Relaxed structures from a DFT study of a free-standing (111) film of 5 cation layers cut from polar orthorhombic (Pca21) Hf0.5Zr0.5O2; polar axis c, Hf and Zr in alternate planes, with 6 H2O taken up on each face per 45 Å² cell

They can include metastable forms, forms that only their symmetry keeps from distorting, and reference structures, such as a clean host or a free molecule. Many lattices were held, and may come from another functional. Learned potentials proposed many of the starting structures, and made any amorphous part.

A film (24 H, 10 Hf, 52 O and 10 Zr atoms), relaxed in r2SCAN+rVV10:
96
Lattice="7.1419 0 0 3.5415 6.3552 0 0 0 35" pbc="T T F"
H 0.431 0.29 6.984
H 4.78 0.011 7.344
O 6.832 0.162 7.582
O 3.942 0.111 7.824
H 3.374 5.623 8.077
H 4.033 0.993 8.218
H 6.222 1.418 8.639
H 4.197 3.886 8.797
H 6.557 5.042 8.933
H 2.277 3.32 9.047
O 3.449 4.458 9.008
O 5.592 1.937 9.189
H 5.945 2.879 9.247
H 7.859 3.267 9.236
O 1.525 2.697 9.27
H 0.906 0.358 9.391
H 8.466 5.883 9.453
O 6.531 4.32 9.576
O 1.073 0.185 10.325
O 8.716 5.839 10.39
O 3.691 2.614 10.88
Zr 3.519 4.775 11.188
Zr 1.88 1.801 11.437
Hf 5.286 1.415 11.492
O 6.955 2.556 11.496
Hf 7.154 4.641 11.599
O 3.421 0.308 12.077
O 9.025 3.852 12.12
O 5.179 4.561 12.231
O 6.497 0.039 12.504
O 1.61 1.533 13.431
O 4.742 2.062 13.362
O 7.22 4.603 13.739
Zr 3.495 0.499 14.282
Zr 5.37 3.731 14.372
O 3.378 4.506 14.381
Hf 7.16 0.273 14.493
Hf 8.825 3.412 14.472
O 6.971 2.299 15.051
O 5.412 5.82 15.081
O 5.212 0.111 15.196
O 2.944 2.094 15.521
O 8.259 4.07 16.313
O 5.153 3.522 16.401
O 7.233 0.243 16.686
Zr 7.044 2.483 17.224
O 3.388 0.154 17.315
Zr 8.936 5.728 17.346
Hf 5.228 5.408 17.418
Hf 3.598 2.289 17.504
O 3.371 4.304 18.022
O 5.434 1.452 18.053
O 1.624 2.116 18.156
O 6.498 4.094 18.474
O 4.646 6.066 19.272
O 8.724 5.531 19.385
O 3.656 2.259 19.66
Zr 3.456 4.501 20.235
Zr 1.803 1.38 20.267
O 6.942 2.146 20.269
Hf 5.248 1.06 20.415
Hf 7.141 4.265 20.442
O 6.895 6.299 20.894
O 8.971 3.443 21.008
O 5.185 4.099 21.14
O 10.031 6.098 21.507
O 4.602 1.705 22.25
O 1.619 1.168 22.315
O 7.244 4.328 22.624
Zr 3.395 0.1 23.028
Hf 8.731 3.005 23.341
Zr 5.35 3.402 23.314
O 3.278 4.126 23.288
Hf 3.513 6.3 23.506
O 6.866 1.988 23.736
O 5.352 5.486 23.866
O 8.646 6.146 24.183
O 2.855 1.637 24.475
H 8.507 5.34 24.774
H 3.599 2.114 24.927
O 8.29 3.822 25.22
O 4.972 3.078 25.329
H 7.421 3.581 25.567
O 3.592 6.118 25.713
H 4.44 3.726 25.814
H 2.591 0.745 25.952
H 6.443 0.192 26.245
H 4.433 6.266 26.213
H 5.232 1.786 26.497
H 2.122 3.48 26.58
O 2.43 0.411 26.861
H 4.474 0.596 27.126
O 5.361 0.984 27.056
H 2.354 1.256 27.346
O 2.701 3.14 27.305
H 2.636 3.782 28.016

A film (24 H, 10 Hf, 52 O and 10 Zr atoms), relaxed in r2SCAN+rVV10:
96
Lattice="7.1419 0 0 3.5415 6.3552 0 0 0 35" pbc="T T F"
H 0.627 0.307 6.986
O 7.188 0.292 7.75
H 3.516 5.69 8.091
O 3.205 0.666 8.165
H 3.982 1.208 8.387
H 2.464 1.261 8.357
H 6.247 1.446 8.598
H 4.146 3.87 8.807
O 3.416 4.464 9.015
H 6.415 5.157 9.02
O 5.584 1.927 9.145
H 2.262 3.409 9.068
H 5.895 2.88 9.209
H 7.83 3.283 9.196
O 8.659 2.748 9.265
H 0.849 0.337 9.411
H 8.525 5.842 9.44
O 6.496 4.362 9.571
O 1.017 0.202 10.359
O 8.712 5.841 10.384
O 3.686 2.622 10.874
Zr 3.507 4.782 11.204
Zr 1.871 1.804 11.435
Hf 5.273 1.42 11.487
O 6.937 2.563 11.481
Hf 7.135 4.643 11.591
O 3.409 0.311 12.067
O 9.008 3.851 12.119
O 5.167 4.569 12.244
O 6.459 0.038 12.516
O 1.593 1.531 13.423
O 4.725 2.067 13.356
O 7.209 4.607 13.737
Zr 3.482 0.498 14.277
Zr 5.358 3.732 14.371
O 3.363 4.506 14.381
Hf 7.144 0.273 14.494
Hf 8.81 3.412 14.469
O 6.957 2.3 15.046
O 5.4 5.821 15.08
O 5.195 0.117 15.198
O 2.928 2.092 15.515
O 8.244 4.071 16.308
O 5.138 3.521 16.399
O 7.219 0.244 16.682
Zr 7.03 2.484 17.221
O 3.374 0.155 17.316
Zr 8.921 5.729 17.342
Hf 5.214 5.409 17.414
Hf 3.585 2.29 17.499
O 5.42 1.453 18.05
O 3.357 4.305 18.017
O 1.61 2.117 18.151
O 6.485 4.095 18.469
O 4.633 6.067 19.267
O 8.712 5.532 19.381
O 3.643 2.261 19.655
Zr 3.444 4.503 20.231
Zr 1.79 1.381 20.261
O 6.93 2.148 20.261
Hf 5.236 1.062 20.409
Hf 7.13 4.268 20.435
O 6.883 6.301 20.889
O 8.958 3.444 21.002
O 5.174 4.1 21.133
O 10.019 6.1 21.5
O 4.591 1.707 22.244
O 1.608 1.17 22.309
O 7.233 4.331 22.618
Zr 3.384 0.103 23.022
Hf 8.721 3.008 23.335
Zr 5.339 3.405 23.307
O 3.268 4.129 23.278
Hf 10.645 6.303 23.499
O 6.856 1.991 23.729
O 5.342 5.488 23.86
O 8.636 6.149 24.177
O 2.845 1.64 24.469
H 8.498 5.343 24.767
H 3.588 2.118 24.92
O 8.283 3.825 25.214
O 4.96 3.083 25.322
H 7.414 3.585 25.562
O 3.584 6.122 25.706
H 4.43 3.731 25.807
H 2.584 0.749 25.948
H 6.436 0.199 26.238
H 4.425 6.269 26.205
H 5.225 1.794 26.486
H 2.115 3.485 26.578
O 2.426 0.414 26.857
O 5.356 0.992 27.045
H 4.47 0.602 27.116
H 2.349 1.258 27.344
O 2.693 3.144 27.304
H 2.631 3.788 28.014

A film (24 H, 10 Hf, 52 O and 10 Zr atoms), relaxed in r2SCAN+rVV10:
96
Lattice="7.1419 0 0 3.5415 6.3552 0 0 0 35" pbc="T T F"
H 0.625 0.319 6.992
O 7.185 0.303 7.755
H 3.512 5.701 8.095
O 3.199 0.677 8.16
H 3.977 1.219 8.382
H 2.459 1.272 8.356
H 6.242 1.458 8.603
H 4.141 3.881 8.812
O 3.41 4.475 9.02
H 6.411 5.168 9.023
O 5.578 1.939 9.149
H 2.257 3.42 9.072
H 5.89 2.891 9.213
H 7.825 3.294 9.201
O 8.654 2.759 9.27
H 0.844 0.348 9.416
H 8.521 5.853 9.445
O 6.492 4.373 9.575
O 1.012 0.212 10.364
O 8.707 5.853 10.389
O 3.68 2.634 10.878
Zr 3.5 4.793 11.209
Zr 1.865 1.816 11.44
Hf 5.267 1.431 11.492
O 6.931 2.573 11.485
Hf 7.129 4.654 11.597
O 3.403 0.322 12.072
O 9.001 3.863 12.124
O 5.161 4.579 12.249
O 6.453 0.05 12.523
O 1.586 1.543 13.428
O 4.719 2.078 13.362
O 7.202 4.618 13.743
Zr 3.475 0.51 14.28
Zr 5.351 3.744 14.376
O 3.356 4.517 14.387
Hf 7.136 0.284 14.501
Hf 8.803 3.422 14.475
O 6.95 2.311 15.053
O 5.392 5.832 15.085
O 5.186 0.128 15.205
O 2.92 2.102 15.522
O 8.237 4.081 16.315
O 5.13 3.532 16.405
O 7.209 0.254 16.69
Zr 7.021 2.494 17.229
O 3.365 0.165 17.324
Zr 8.911 5.738 17.349
Hf 5.205 5.419 17.422
Hf 3.576 2.3 17.507
O 3.348 4.315 18.026
O 5.411 1.463 18.057
O 1.602 2.126 18.158
O 6.477 4.105 18.475
O 4.624 6.076 19.275
O 8.702 5.543 19.389
O 3.633 2.27 19.663
Zr 3.433 4.512 20.24
Zr 1.78 1.39 20.268
O 6.92 2.158 20.267
Hf 5.226 1.072 20.416
Hf 7.12 4.277 20.442
O 6.873 6.31 20.896
O 8.948 3.454 21.009
O 5.164 4.11 21.14
O 10.01 6.111 21.508
O 1.598 1.18 22.316
O 4.582 1.717 22.251
O 7.223 4.34 22.625
Zr 3.375 0.112 23.029
Hf 8.71 3.017 23.342
Zr 5.329 3.414 23.314
O 3.258 4.138 23.285
Hf 10.635 6.313 23.506
O 6.846 2 23.737
O 5.332 5.498 23.866
O 8.626 6.159 24.183
O 2.835 1.649 24.475
H 8.488 5.353 24.774
H 3.579 2.127 24.926
O 8.273 3.835 25.22
O 4.951 3.092 25.328
H 7.403 3.594 25.569
O 3.574 6.132 25.713
H 4.418 3.736 25.816
H 2.574 0.762 25.955
H 6.426 0.21 26.245
H 4.415 6.28 26.212
H 5.217 1.804 26.494
H 2.108 3.499 26.578
O 2.415 0.427 26.864
H 4.461 0.614 27.127
O 5.348 1.003 27.054
H 2.34 1.272 27.349
O 2.691 3.161 27.301
H 2.635 3.809 28.008
